Relaxed structures: Pm-3n Nb3Ge(100) on Cmcm TiSi2(010)

1 cell of Nb3Ge(100) on 2 of TiSi2(010), with [001] along [10-1]; the film is strained by −1.8% and −3.0% in the plane and +2.0% along its normal. The learned potential PET-MAD placed the film on the substrate, for up to three pairs of terminations. DFT then relaxed up to 6 Å on each side of the interface, with the rest of the substrate held and the rest of the film rigid, and the same atoms of each slab alone.

The interface (5 Ge, 15 Nb, 16 Si and 8 Ti atoms), relaxed in r2SCAN+rVV10:
44
Lattice="3.5224 3.5634 0 -3.5224 3.5634 0 0 0 38.4" pbc="T T F"
Si -1.761 4.452 6.508
Si 1.762 4.452 6.508
Ti 0 2.671 7.098
Ti 0 6.235 7.098
Si 0.002 0.893 9.051
Si -1.76 2.675 9.072
Si 1.763 2.675 9.072
Si 0.002 4.457 9.051
Ti -1.761 4.454 11.068
Ti 1.761 4.454 11.068
Si 0 2.673 11.64
Si 0 6.236 11.64
Si 0 0.891 13.216
Si 0 4.454 13.216
Ti -1.762 2.673 13.784
Ti 1.761 2.674 13.8
Si -0.005 2.673 15.817
Si -1.759 4.448 15.811
Si 1.761 4.46 15.807
Si 0.006 6.233 15.821
Ti -0.016 0.91 17.772
Ti 0.013 4.438 17.782
Si 1.813 2.628 18.338
Si -1.873 2.776 18.7
Nb 1.914 4.332 20.349
Nb 0.125 2.533 20.356
Ge -0.72 5.186 20.481
Nb -2.499 3.424 21.441
Ge -0.716 1.63 22.947
Nb 1.955 2.498 22.94
Nb 0.16 4.301 22.934
Nb -2.47 3.406 24.186
Nb 0.167 2.506 25.528
Nb 1.944 4.297 25.526
Ge -0.706 5.183 25.526
Nb -2.466 3.402 26.849
Ge -0.706 1.618 28.083
Nb 1.94 2.51 28.149
Nb 0.17 4.292 28.15
Nb -2.466 3.397 29.527
Nb 0.134 2.48 30.708
Nb 1.972 4.325 30.694
Ge -0.711 5.183 30.726
Nb -2.471 3.402 31.975

The strained slab of Pm-3n Nb3Ge(100) alone (5 Ge and 15 Nb atoms), relaxed in r2SCAN+rVV10:
20
Lattice="3.5224 3.5634 0 -3.5224 3.5634 0 0 0 25.6" pbc="T T F"
Nb 0.131 2.481 7.036
Nb 1.964 4.341 7.036
Ge -0.714 5.192 7.003
Nb -2.475 3.41 8.059
Nb 1.942 2.515 9.526
Nb 0.153 4.306 9.526
Ge -0.714 1.629 9.565
Nb -2.475 3.41 10.811
Nb 0.159 2.515 12.116
Nb 1.936 4.306 12.114
Ge -0.714 5.192 12.114
Nb -2.474 3.411 13.437
Ge -0.714 1.627 14.671
Nb 1.932 2.519 14.738
Nb 0.162 4.301 14.738
Nb -2.474 3.406 16.115
Nb 0.126 2.489 17.296
Nb 1.964 4.334 17.282
Ge -0.719 5.192 17.314
Nb -2.479 3.411 18.563

The interface (5 Ge, 15 Nb, 16 Si and 8 Ti atoms), relaxed in r2SCAN+rVV10:
44
Lattice="3.5224 3.5634 0 -3.5224 3.5634 0 0 0 38.4" pbc="T T F"
Si -0.004 0.892 6.846
Si -0.005 4.456 6.846
Si -1.763 2.679 6.862
Si 1.759 2.679 6.862
Ti -1.764 4.455 8.876
Ti 1.759 4.455 8.876
Si -0.003 2.674 9.363
Si -0.003 6.238 9.363
Si 0 0.89 10.98
Si 0 4.454 10.98
Ti -1.761 2.673 11.6
Ti 1.761 2.673 11.6
Si 0.001 2.667 13.613
Si -1.761 4.454 13.598
Si 1.756 4.455 13.58
Si -0.004 6.244 13.617
Ti -0.093 0.9 15.584
Ti 0.088 4.452 15.556
Si -1.772 2.91 16.402
Si 1.785 2.412 16.47
Si 1.686 4.46 17.585
Ti -0.119 2.555 18.393
Ti 0.135 6.471 18.473
Si -1.569 4.665 19.21
Nb 1.219 4.09 20.028
Nb 0.284 1.323 21.323
Nb -1.422 3.051 21.35
Ge -0.551 5.809 21.402
Nb 1.17 3.967 22.641
Ge -0.572 2.189 23.969
Nb -1.437 4.88 23.971
Nb 0.295 6.631 23.962
Nb 1.185 3.966 25.271
Nb 0.303 1.305 26.573
Nb -1.44 3.083 26.573
Ge -0.568 5.755 26.571
Nb 1.192 3.973 27.901
Ge -0.572 2.19 29.115
Nb -1.443 4.866 29.163
Nb 0.306 6.648 29.166
Nb 1.189 3.977 30.605
Nb 0.281 1.33 31.649
Nb -1.422 3.053 31.648
Ge -0.569 5.759 31.624

The strained slab of Pm-3n Nb3Ge(100) alone (5 Ge and 15 Nb atoms), relaxed in r2SCAN+rVV10:
20
Lattice="3.5224 3.5634 0 -3.5224 3.5634 0 0 0 25.6" pbc="T T F"
Nb 1.181 3.975 7.051
Ge -0.578 5.757 8.247
Nb 0.271 1.328 8.347
Nb -1.426 3.06 8.348
Nb 1.185 3.977 9.512
Ge -0.577 2.195 10.916
Nb -1.448 4.874 10.859
Nb 0.294 6.642 10.859
Nb 1.184 3.976 12.188
Nb 0.295 1.307 13.485
Nb -1.447 3.085 13.486
Ge -0.576 5.757 13.483
Nb 1.184 3.975 14.813
Ge -0.58 2.192 16.027
Nb -1.45 4.868 16.075
Nb 0.298 6.65 16.078
Nb 1.181 3.979 17.517
Ge -0.577 5.761 18.536
Nb 0.273 1.332 18.561
Nb -1.43 3.054 18.56

The interface (5 Ge, 15 Nb, 16 Si and 8 Ti atoms), relaxed in r2SCAN+rVV10:
44
Lattice="3.5224 3.5634 0 -3.5224 3.5634 0 0 0 38.4" pbc="T T F"
Ti -0.003 0.891 6.919
Ti -0.003 4.454 6.919
Si -1.764 2.673 7.102
Si 1.758 2.673 7.102
Si -1.762 4.453 8.83
Si 1.76 4.453 8.83
Ti 0.001 2.67 9.498
Ti 0.001 6.234 9.498
Si 0 0.891 11.452
Si -1.761 2.673 11.459
Si 1.761 2.673 11.459
Si 0 4.454 11.452
Ti -1.761 4.454 13.439
Ti 1.761 4.454 13.439
Si -0.003 2.649 14.033
Si 0.001 6.256 14.027
Si 0.006 4.447 15.575
Si 0.002 0.888 15.687
Ti -1.766 2.678 16.207
Ti 1.771 2.658 16.17
Si 0.032 2.699 18.163
Si 1.733 4.429 18.152
Si -1.714 4.478 18.253
Si -0.025 6.195 18.272
Nb -0.061 0.955 20.022
Nb 0.679 3.771 20.663
Nb -1.072 5.548 21.3
Ge -1.84 2.757 21.389
Nb -0.11 1.015 22.57
Ge 1.653 2.787 23.919
Nb -1.008 3.683 23.879
Nb 0.773 5.484 23.878
Nb -0.094 0.991 25.166
Ge -1.865 2.785 26.491
Nb 0.786 3.676 26.493
Nb -0.994 5.462 26.493
Nb -0.105 1.002 27.822
Ge 1.654 2.783 29.035
Nb -0.991 3.678 29.086
Nb 0.783 5.459 29.083
Nb -0.108 1.007 30.525
Ge -1.866 2.789 31.544
Nb 0.803 3.646 31.568
Nb -1.016 5.487 31.569
